Relaxed point defects in KGaSb4 (Pnma)

Each is one defect in a periodic cell, named by the atoms that it adds and removes. Nearby atoms may have rearranged, and its site needn't be the most stable one. Unless it was free, the lattice is the bulk crystal's, which may come from another functional.

Sb in place of one K atom (Ga12K11Sb49, charge -2), relaxed in r2SCAN+rVV10:
72
Lattice="10.3837 0 0 0 12.6552 0 0 0 17.7743" pbc="T T T"
Sb 4.899 3.118 0.698
Sb 5.111 11.807 0.678
Sb 4.852 7.347 0.902
Sb 2.488 12.634 1.107
K 1.925 5.112 1.229
K 1.862 9.302 1.259
Sb 8.755 1.077 1.792
Sb 8.648 5.252 1.786
Sb 8.622 9.482 1.858
Ga 7.094 3.121 2.246
Ga 7.104 7.346 2.332
Ga 7.203 11.667 2.381
Sb 1.296 3.056 4
Sb 1.13 7.326 4.071
Sb 1.112 11.439 4.082
Sb 9.698 5.161 4.443
Sb 4.484 9.476 4.44
Sb 9.728 1.034 4.455
Sb 4.379 1.064 4.454
Sb 4.442 5.293 4.472
Sb 9.533 9.384 4.569
Sb 6.334 3.125 4.81
Sb 6.395 7.345 4.896
Sb 6.332 11.613 4.879
Ga 1.898 3.161 6.595
Ga 1.879 7.372 6.619
Ga 1.91 11.593 6.619
Sb 3.455 1.048 7.146
Sb 3.444 5.273 7.132
Sb 3.458 9.474 7.098
K 7.11 1.059 7.711
K 7.084 5.246 7.697
K 7.081 9.496 7.739
Sb 10.007 3.171 7.982
Sb 9.995 7.393 8.007
Sb 10.047 11.584 8.055
Sb 0.283 5.275 9.805
Sb 0.304 1.034 9.875
Sb 0.302 9.52 9.933
K 3.233 3.192 10.04
K 3.289 11.581 10.015
K 3.227 7.425 10.083
Sb 6.876 3.182 10.646
Sb 6.859 7.395 10.68
Sb 6.899 11.628 10.726
Ga 8.399 5.286 11.221
Ga 8.417 1.104 11.281
Ga 8.391 9.491 11.288
Sb 3.796 1.086 12.818
Sb 0.81 11.581 12.774
Sb 3.869 5.353 12.869
Sb 3.836 9.552 12.983
Sb 5.731 3.17 13.259
Sb 5.815 7.4 13.328
Sb 5.741 11.651 13.327
Sb 0.783 3.212 13.368
Sb 0.694 7.394 13.378
Sb 9.405 0.988 13.74
Sb 9.163 5.3 13.767
Sb 9.321 9.655 13.76
Ga 3.276 1.08 15.435
Ga 3.285 5.296 15.471
Ga 3.161 9.586 15.576
Sb 1.786 3.174 16.049
Sb 1.717 7.378 16.037
Sb 1.739 11.757 16.222
Sb 5.744 1.211 16.492
K 8.659 3.192 16.596
K 8.506 7.452 16.565
K 8.576 11.628 16.632
Sb 5.626 5.342 16.768
Sb 5.516 9.465 16.836

Sb in place of one K atom (Ga12K11Sb49, charge +1, atomic moments summing to 0.5 μB), loosely relaxed in r2SCAN+rVV10:
72
Lattice="10.3837 0 0 0 12.6552 0 0 0 17.7743" pbc="T T T"
Sb 1.026 1.224 0.906
Sb 4.851 3.112 0.948
Sb 4.871 11.661 0.95
Sb 4.863 7.383 0.97
K 1.939 5.177 1.171
K 1.955 9.596 1.182
Sb 8.739 5.308 1.718
Sb 8.756 9.444 1.725
Sb 8.65 1.067 1.891
Ga 7.153 3.291 2.3
Ga 7.178 7.38 2.31
Ga 7.174 11.462 2.294
Sb 1.338 7.354 3.946
Sb 1.297 3.043 3.951
Sb 1.266 11.637 3.978
Sb 9.823 5.251 4.349
Sb 4.604 1.059 4.447
Sb 4.558 5.277 4.434
Sb 4.578 9.514 4.437
Sb 9.796 9.481 4.377
Sb 9.713 1.057 4.544
Sb 6.505 3.159 4.883
Sb 6.472 7.363 4.874
Sb 6.523 11.575 4.88
Ga 1.986 7.38 6.526
Ga 2.002 3.146 6.559
Ga 1.991 11.594 6.556
Sb 3.534 1.041 7.093
Sb 3.513 5.269 7.081
Sb 3.524 9.484 7.08
K 7.103 1.044 7.749
K 7.094 5.285 7.743
K 7.094 9.472 7.748
Sb 10.07 3.153 7.926
Sb 10.065 7.385 7.891
Sb 10.083 11.604 7.95
Sb 0.322 5.279 9.744
Sb 0.308 1.059 9.8
Sb 0.311 9.465 9.767
K 3.273 3.163 10.071
K 3.267 7.388 10.087
K 3.258 11.592 10.075
Sb 6.872 3.178 10.678
Sb 6.869 7.376 10.715
Sb 6.868 11.582 10.684
Ga 8.397 1.051 11.183
Ga 8.44 5.27 11.176
Ga 8.428 9.487 11.191
Sb 4 1.056 12.907
Sb 3.924 5.255 12.958
Sb 3.938 9.52 12.961
Sb 5.885 3.153 13.344
Sb 0.711 7.373 13.336
Sb 0.651 3.121 13.35
Sb 5.829 7.355 13.373
Sb 0.656 11.612 13.357
Sb 5.89 11.569 13.351
Sb 9.106 1.065 13.746
Sb 9.175 5.292 13.729
Sb 9.166 9.494 13.741
Ga 3.328 1.04 15.467
Ga 3.21 5.31 15.537
Ga 3.219 9.479 15.532
Sb 1.728 3.073 16.009
Sb 1.636 7.397 16.03
Sb 1.704 11.688 16.032
K 8.385 7.384 16.517
K 8.466 3.201 16.555
K 8.465 11.573 16.564
Sb 5.588 1.059 16.874
Sb 5.484 5.258 16.913
Sb 5.496 9.506 16.913

Sb in place of one K atom (Ga12K11Sb49, charge -1, atomic moments summing to 0.5 μB), relaxed in r2SCAN+rVV10:
72
Lattice="10.3837 0 0 0 12.6552 0 0 0 17.7743" pbc="T T T"
Sb 4.897 3.145 0.838
Sb 4.845 7.346 0.949
Sb 4.942 11.767 0.862
Sb 2.231 0.006 1.05
K 1.919 5.089 1.182
K 1.816 9.253 1.153
Sb 8.755 1.059 1.761
Sb 8.682 5.287 1.781
Sb 8.617 9.515 1.778
Ga 7.16 3.15 2.283
Ga 7.132 7.373 2.334
Ga 7.193 11.673 2.419
Sb 1.287 3.132 4.011
Sb 1.233 7.308 4.022
Sb 1.367 11.556 3.99
Sb 9.818 1.013 4.399
Sb 9.694 5.242 4.445
Sb 9.764 9.496 4.399
Sb 4.44 1.119 4.503
Sb 4.542 5.284 4.503
Sb 4.495 9.5 4.456
Sb 6.444 3.128 4.86
Sb 6.444 7.386 4.899
Sb 6.343 11.629 4.921
Ga 1.906 3.18 6.602
Ga 1.921 7.381 6.594
Ga 1.966 11.622 6.626
Sb 3.468 5.279 7.142
Sb 3.478 9.484 7.113
Sb 3.477 1.092 7.18
K 7.089 5.27 7.713
K 7.096 9.505 7.746
K 7.093 1.065 7.754
Sb 10.009 3.184 7.976
Sb 10.021 7.389 7.966
Sb 10.045 11.605 7.978
Sb 0.299 1.041 9.824
Sb 0.288 5.287 9.8
Sb 0.301 9.512 9.838
K 3.228 3.189 10.084
K 3.232 7.412 10.095
K 3.267 11.593 10.062
Sb 6.867 3.173 10.657
Sb 6.857 7.391 10.679
Sb 6.874 11.606 10.712
Ga 8.406 1.076 11.224
Ga 8.396 5.281 11.203
Ga 8.404 9.488 11.23
Sb 3.874 1.071 12.878
Sb 3.925 5.307 12.903
Sb 3.889 9.516 12.987
Sb 0.767 11.583 12.963
Sb 5.805 3.14 13.296
Sb 0.729 3.184 13.338
Sb 0.693 7.369 13.344
Sb 5.845 7.377 13.339
Sb 5.796 11.611 13.346
Sb 9.296 1.012 13.716
Sb 9.153 5.293 13.748
Sb 9.266 9.588 13.729
Ga 3.216 1.056 15.47
Ga 3.264 5.258 15.483
Ga 3.142 9.532 15.551
Sb 1.718 3.153 16.017
Sb 1.686 7.34 16.005
Sb 1.618 11.677 16.023
K 8.448 7.444 16.548
K 8.561 3.173 16.583
K 8.485 11.618 16.576
Sb 5.596 1.129 16.698
Sb 5.573 5.31 16.83
Sb 5.434 9.507 16.915

Sb in place of one Ga atom (Ga11K12Sb49, charge +2), relaxed in r2SCAN+rVV10:
72
Lattice="10.3837 0 0 0 12.6552 0 0 0 17.7743" pbc="T T T"
Sb 4.837 7.381 0.932
Sb 4.778 3.227 1.012
Sb 4.78 11.54 1.011
K 1.838 1.045 1.253
K 1.877 5.31 1.26
K 1.878 9.435 1.257
Sb 8.637 1.052 1.758
Sb 8.653 5.269 1.782
Sb 8.651 9.495 1.784
Ga 7.126 3.167 2.339
Ga 7.126 7.38 2.314
Ga 7.125 11.594 2.342
Sb 1.166 3.149 4.03
Sb 1.148 7.365 4.044
Sb 1.164 11.583 4.026
Sb 4.485 1.069 4.425
Sb 9.642 1.064 4.425
Sb 4.497 5.289 4.418
Sb 4.496 9.502 4.423
Sb 9.634 5.274 4.45
Sb 9.636 9.507 4.45
Sb 6.388 3.148 4.883
Sb 6.402 7.367 4.865
Sb 6.389 11.589 4.887
Ga 1.92 3.163 6.57
Ga 1.92 7.383 6.572
Ga 1.921 11.599 6.565
Sb 3.46 1.053 7.072
Sb 3.461 5.277 7.063
Sb 3.462 9.489 7.066
K 7.089 1.046 7.69
K 7.089 5.268 7.682
K 7.09 9.479 7.685
Sb 10.049 3.156 8.008
Sb 10.045 7.379 7.994
Sb 10.047 11.605 8
Sb 0.372 1.045 9.825
Sb 0.368 5.271 9.811
Sb 0.362 9.483 9.805
K 3.306 3.198 9.981
K 3.32 7.389 10.003
K 3.302 11.569 9.972
Sb 6.929 7.38 10.644
Sb 6.934 3.164 10.661
Sb 6.929 11.601 10.672
Ga 8.468 1.054 11.195
Ga 8.469 5.282 11.182
Ga 8.469 9.475 11.182
Sb 4.216 1.057 12.788
Sb 4.016 5.281 12.874
Sb 4.011 9.512 12.876
Sb 0.646 3.154 13.269
Sb 6.008 3.216 13.344
Sb 0.717 7.362 13.309
Sb 5.917 7.372 13.292
Sb 0.657 11.601 13.271
Sb 6.006 11.507 13.353
Sb 9.136 1.073 13.779
Sb 9.168 5.309 13.766
Sb 9.182 9.486 13.76
Ga 3.32 5.339 15.426
Ga 3.316 9.427 15.428
Sb 3.277 1.056 15.455
Sb 1.648 3.303 15.941
Sb 1.648 11.461 15.95
Sb 1.705 7.379 15.977
K 8.46 3.189 16.618
K 8.471 7.39 16.625
K 8.458 11.581 16.608
Sb 5.528 5.264 16.892
Sb 5.527 9.5 16.892
Sb 5.594 1.056 17.109

Sb in place of one Ga atom (Ga11K12Sb49, charge -2), relaxed in r2SCAN+rVV10:
72
Lattice="10.3837 0 0 0 12.6552 0 0 0 17.7743" pbc="T T T"
Sb 4.905 3.113 0.919
Sb 4.857 7.379 0.909
Sb 4.886 11.626 0.898
K 1.812 1.042 1.196
K 1.943 5.241 1.196
K 1.93 9.488 1.196
Sb 8.601 1.04 1.735
Sb 8.678 5.276 1.801
Sb 8.675 9.482 1.79
Ga 7.132 7.38 2.317
Ga 7.163 3.167 2.375
Ga 7.143 11.574 2.361
Sb 1.208 3.105 4.039
Sb 1.288 7.346 4.017
Sb 1.213 11.607 4.031
Sb 9.718 9.484 4.445
Sb 4.518 1.066 4.475
Sb 4.496 5.277 4.47
Sb 9.716 5.299 4.459
Sb 4.488 9.516 4.479
Sb 9.659 1.067 4.571
Sb 6.446 3.141 4.926
Sb 6.423 7.362 4.876
Sb 6.438 11.564 4.917
Ga 1.948 3.17 6.578
Ga 1.939 7.384 6.589
Ga 1.936 11.594 6.58
Sb 3.477 1.052 7.119
Sb 3.49 5.282 7.129
Sb 3.479 9.489 7.137
K 7.097 1.043 7.734
K 7.106 5.262 7.708
K 7.092 9.486 7.711
Sb 10.038 3.155 7.95
Sb 10.019 7.385 7.941
Sb 10.022 11.6 7.941
Sb 0.313 1.039 9.797
Sb 0.316 5.283 9.795
Sb 0.335 9.477 9.802
K 3.23 3.184 10.081
K 3.228 7.378 10.079
K 3.248 11.602 10.071
Sb 6.83 7.389 10.59
Sb 6.86 3.17 10.67
Sb 6.853 11.596 10.653
Ga 8.4 5.31 11.147
Ga 8.406 9.466 11.139
Ga 8.399 1.05 11.18
Sb 4.016 1.107 12.911
Sb 3.957 5.29 12.882
Sb 3.953 9.524 12.862
Sb 0.589 3.161 13.202
Sb 0.595 11.561 13.201
Sb 0.714 7.369 13.289
Sb 5.921 7.363 13.28
Sb 6.004 3.169 13.387
Sb 5.977 11.526 13.361
Sb 9.064 5.359 13.713
Sb 9.04 9.487 13.713
Sb 9.019 1.097 13.758
Ga 3.256 5.324 15.422
Ga 3.259 9.467 15.408
Sb 3.363 1.07 15.668
Sb 1.577 3.299 15.865
Sb 1.597 11.489 15.861
Sb 1.69 7.393 15.981
K 8.567 3.291 16.575
K 8.457 7.385 16.586
K 8.586 11.482 16.578
Sb 5.523 9.495 16.849
Sb 5.518 5.243 16.866
Sb 6.129 1.042 17.137

Sb in place of one Ga atom (Ga11K12Sb49, charge +1, atomic moments summing to 0.5 μB), relaxed in r2SCAN+rVV10:
72
Lattice="10.3837 0 0 0 12.6552 0 0 0 17.7743" pbc="T T T"
Sb 4.833 7.379 0.925
Sb 4.807 3.193 0.985
Sb 4.803 11.559 0.98
K 1.823 1.051 1.221
K 1.878 5.292 1.231
K 1.876 9.454 1.23
Sb 8.597 1.051 1.743
Sb 8.652 5.278 1.788
Sb 8.65 9.491 1.783
Ga 7.122 3.179 2.346
Ga 7.116 7.384 2.312
Ga 7.115 11.583 2.347
Sb 1.156 3.141 4.032
Sb 1.176 7.367 4.036
Sb 1.162 11.596 4.024
Sb 4.506 1.066 4.444
Sb 9.625 1.066 4.446
Sb 4.506 5.283 4.437
Sb 9.647 5.287 4.447
Sb 4.496 9.504 4.442
Sb 9.65 9.501 4.441
Sb 6.409 3.147 4.899
Sb 6.406 7.369 4.869
Sb 6.403 11.58 4.901
Ga 1.922 3.165 6.569
Ga 1.926 7.382 6.575
Ga 1.925 11.601 6.563
Sb 3.461 1.056 7.082
Sb 3.466 5.277 7.079
Sb 3.462 9.491 7.086
K 7.089 1.045 7.708
K 7.093 5.264 7.693
K 7.094 9.481 7.697
Sb 10.049 3.157 8.001
Sb 10.049 7.373 7.993
Sb 10.048 11.605 7.986
Sb 0.363 1.042 9.817
Sb 0.361 5.271 9.821
Sb 0.354 9.483 9.803
K 3.305 3.193 9.996
K 3.305 7.388 10.018
K 3.305 11.577 9.999
Sb 6.904 7.386 10.614
Sb 6.931 3.162 10.656
Sb 6.923 11.603 10.67
Ga 8.463 1.053 11.197
Ga 8.449 5.295 11.173
Ga 8.454 9.472 11.172
Sb 4.147 1.074 12.794
Sb 4.02 5.281 12.878
Sb 3.993 9.512 12.877
Sb 0.623 3.177 13.269
Sb 5.991 3.2 13.335
Sb 0.68 7.353 13.33
Sb 5.919 7.381 13.273
Sb 5.974 11.529 13.345
Sb 0.663 11.573 13.269
Sb 9.147 9.482 13.743
Sb 9.148 1.065 13.767
Sb 9.104 5.313 13.759
Ga 3.308 5.326 15.426
Ga 3.292 9.437 15.428
Sb 3.335 1.062 15.519
Sb 1.627 3.311 15.924
Sb 1.628 11.463 15.94
Sb 1.713 7.37 15.986
K 8.508 3.212 16.6
K 8.468 7.392 16.62
K 8.506 11.549 16.586
Sb 5.524 5.256 16.892
Sb 5.52 9.494 16.885
Sb 5.809 1.047 17.15

Sb in place of one Ga atom (Ga11K12Sb49, charge -1, atomic moments summing to 0.4 μB), relaxed in r2SCAN+rVV10:
72
Lattice="10.3837 0 0 0 12.6552 0 0 0 17.7743" pbc="T T T"
Sb 4.904 3.118 0.921
Sb 4.853 7.378 0.907
Sb 4.897 11.625 0.901
K 1.812 1.046 1.187
K 1.935 5.244 1.183
K 1.928 9.494 1.183
Sb 8.595 1.046 1.727
Sb 8.677 5.281 1.799
Sb 8.676 9.479 1.791
Ga 7.126 7.381 2.308
Ga 7.161 3.173 2.368
Ga 7.149 11.576 2.358
Sb 1.188 3.118 4.043
Sb 1.273 7.358 4.018
Sb 1.202 11.622 4.036
Sb 9.723 5.3 4.448
Sb 9.736 9.486 4.434
Sb 4.54 1.06 4.49
Sb 4.513 5.27 4.484
Sb 4.495 9.52 4.486
Sb 9.667 1.067 4.561
Sb 6.441 3.148 4.922
Sb 6.403 7.375 4.867
Sb 6.432 11.571 4.916
Ga 1.946 3.168 6.582
Ga 1.944 7.384 6.591
Ga 1.942 11.598 6.583
Sb 3.477 1.055 7.125
Sb 3.486 5.28 7.134
Sb 3.477 9.491 7.141
K 7.097 1.048 7.741
K 7.108 5.261 7.717
K 7.094 9.485 7.719
Sb 10.032 7.375 7.947
Sb 10.035 11.601 7.946
Sb 10.041 3.15 7.954
Sb 0.306 1.039 9.796
Sb 0.314 5.278 9.8
Sb 0.326 9.468 9.792
K 3.23 3.179 10.088
K 3.229 7.379 10.088
K 3.243 11.601 10.08
Sb 6.829 7.39 10.591
Sb 6.86 3.17 10.669
Sb 6.857 11.601 10.66
Ga 8.396 5.31 11.146
Ga 8.402 9.466 11.136
Ga 8.398 1.054 11.184
Sb 4.034 1.097 12.915
Sb 3.966 5.28 12.886
Sb 3.959 9.519 12.868
Sb 0.584 3.168 13.202
Sb 0.598 11.559 13.202
Sb 0.699 7.361 13.293
Sb 5.91 7.363 13.276
Sb 5.992 3.175 13.38
Sb 5.969 11.526 13.361
Sb 9.066 5.349 13.712
Sb 9.059 9.48 13.706
Sb 9.047 1.087 13.756
Ga 3.256 5.318 15.424
Ga 3.255 9.46 15.411
Sb 3.365 1.066 15.667
Sb 1.578 3.293 15.858
Sb 1.593 11.486 15.856
Sb 1.687 7.386 15.978
K 8.569 3.291 16.573
K 8.45 7.389 16.577
K 8.577 11.481 16.573
Sb 5.518 9.494 16.847
Sb 5.514 5.245 16.864
Sb 6.127 1.048 17.14

One K vacancy (Ga24K23Sb96, charge -1), relaxed in r2SCAN+rVV10:
143
Lattice="10.3837 -12.6552 0 10.3837 12.6552 0 0 0 17.7743" pbc="T T T"
Sb 4.847 -5.259 0.911
Sb 15.233 -5.286 0.912
Sb 15.236 -1.051 0.914
Sb 4.807 -1.026 0.918
Sb 4.812 3.136 0.917
Sb 15.237 3.164 0.911
K 12.252 -7.49 1.16
K 12.28 -3.181 1.173
K 12.277 1.055 1.176
K 12.279 5.292 1.177
K 12.254 9.594 1.163
Sb 8.666 -7.382 1.779
Sb 8.655 -3.159 1.775
Sb 8.661 1.055 1.77
Sb 19.076 1.057 1.761
Sb 8.656 5.273 1.774
Sb 8.664 9.499 1.782
Ga 7.131 -5.277 2.306
Ga 7.103 -1.049 2.289
Ga 17.522 -1.033 2.305
Ga 17.524 3.148 2.303
Ga 7.106 3.161 2.29
Ga 7.132 7.39 2.307
Sb 11.632 -9.527 3.964
Sb 11.607 -5.291 3.994
Sb 11.597 -1.053 4.008
Sb 1.242 -1.018 3.967
Sb 11.595 3.166 4.011
Sb 11.602 7.398 4.001
Sb 9.706 -11.599 4.408
Sb 9.72 -7.417 4.427
Sb 9.699 -3.179 4.42
Sb 14.888 -3.162 4.45
Sb 9.684 1.053 4.422
Sb 9.694 5.283 4.421
Sb 14.885 5.273 4.449
Sb 9.715 9.52 4.43
Sb 4.504 -3.161 4.453
Sb 4.503 1.052 4.461
Sb 14.881 1.053 4.456
Sb 4.504 5.269 4.453
Sb 6.409 -5.27 4.866
Sb 6.419 -1.053 4.864
Sb 16.795 -1.048 4.865
Sb 6.418 3.166 4.865
Sb 16.791 3.164 4.862
Sb 6.41 7.383 4.866
Ga 12.32 -9.503 6.537
Ga 1.93 -1.042 6.539
Ga 12.326 -5.278 6.556
Ga 12.324 -1.057 6.567
Ga 12.324 3.167 6.569
Ga 12.324 7.391 6.562
Sb 13.85 -7.391 7.1
Sb 3.466 -3.151 7.101
Sb 13.857 -3.167 7.103
Sb 3.475 1.052 7.116
Sb 13.853 1.054 7.108
Sb 13.857 5.278 7.102
K 7.096 -7.385 7.694
K 7.082 -3.161 7.693
K 17.479 -3.161 7.693
K 7.082 1.054 7.695
K 17.485 1.056 7.693
K 7.087 5.269 7.694
Sb 10.05 -9.494 7.959
Sb 10.05 -5.275 7.962
Sb 10.045 -1.054 7.965
Sb 10.047 3.162 7.969
Sb 10.045 7.382 7.963
Sb 10.044 11.603 7.96
Sb 10.713 -11.601 9.794
Sb 10.711 -7.383 9.793
Sb 10.711 -3.165 9.794
Sb 10.713 1.053 9.799
Sb 10.713 5.276 9.796
Sb 10.711 9.495 9.792
K 13.671 -5.281 10.059
K 13.671 -1.058 10.059
K 3.281 -1.049 10.063
K 3.28 3.158 10.062
K 13.671 3.166 10.059
K 13.67 7.393 10.059
Sb 6.9 -5.273 10.655
Sb 6.901 -1.053 10.657
Sb 17.283 -1.055 10.654
Sb 6.903 3.163 10.657
Sb 17.285 3.164 10.656
Sb 6.899 7.381 10.657
Ga 8.435 -7.382 11.194
Ga 8.434 -3.164 11.194
Ga 8.435 1.054 11.195
Ga 18.82 1.053 11.19
Ga 8.435 5.272 11.195
Ga 8.435 9.49 11.194
Sb 14.349 -7.385 12.9
Sb 3.969 -3.165 12.901
Sb 14.353 -3.168 12.901
Sb 3.956 1.052 12.908
Sb 14.35 1.053 12.897
Sb 14.349 5.277 12.901
Sb 11.082 -9.483 13.332
Sb 5.878 -5.27 13.312
Sb 11.071 -5.277 13.344
Sb 16.261 -5.277 13.313
Sb 11.068 -1.054 13.338
Sb 16.26 -1.053 13.31
Sb 5.873 -1.047 13.311
Sb 5.871 3.16 13.31
Sb 11.066 3.165 13.34
Sb 16.257 3.168 13.31
Sb 11.069 7.386 13.345
Sb 11.083 11.598 13.333
Sb 19.557 1.055 13.743
Sb 9.161 -7.388 13.753
Sb 9.161 -3.167 13.755
Sb 9.159 1.052 13.755
Sb 9.159 5.275 13.757
Sb 9.162 9.497 13.753
Ga 13.62 -7.408 15.463
Ga 13.63 -3.172 15.464
Ga 3.237 -3.142 15.464
Ga 3.237 1.052 15.484
Ga 13.626 1.054 15.458
Ga 13.63 5.282 15.465
Sb 12.077 -9.515 15.999
Sb 12.095 -5.283 15.998
Sb 12.093 -1.059 15.991
Sb 1.693 -1.036 16
Sb 12.095 3.167 15.992
Sb 12.094 7.39 15.999
K 8.502 -9.501 16.605
K 8.476 -5.275 16.594
K 8.467 -1.048 16.593
K 18.886 -1.043 16.608
K 8.467 3.159 16.595
K 8.477 7.388 16.596
Sb 15.908 -3.166 16.865
Sb 5.514 -3.142 16.868
Sb 5.519 1.053 16.86
Sb 15.903 1.055 16.853
Sb 5.515 5.254 16.866
Sb 15.908 5.278 16.862
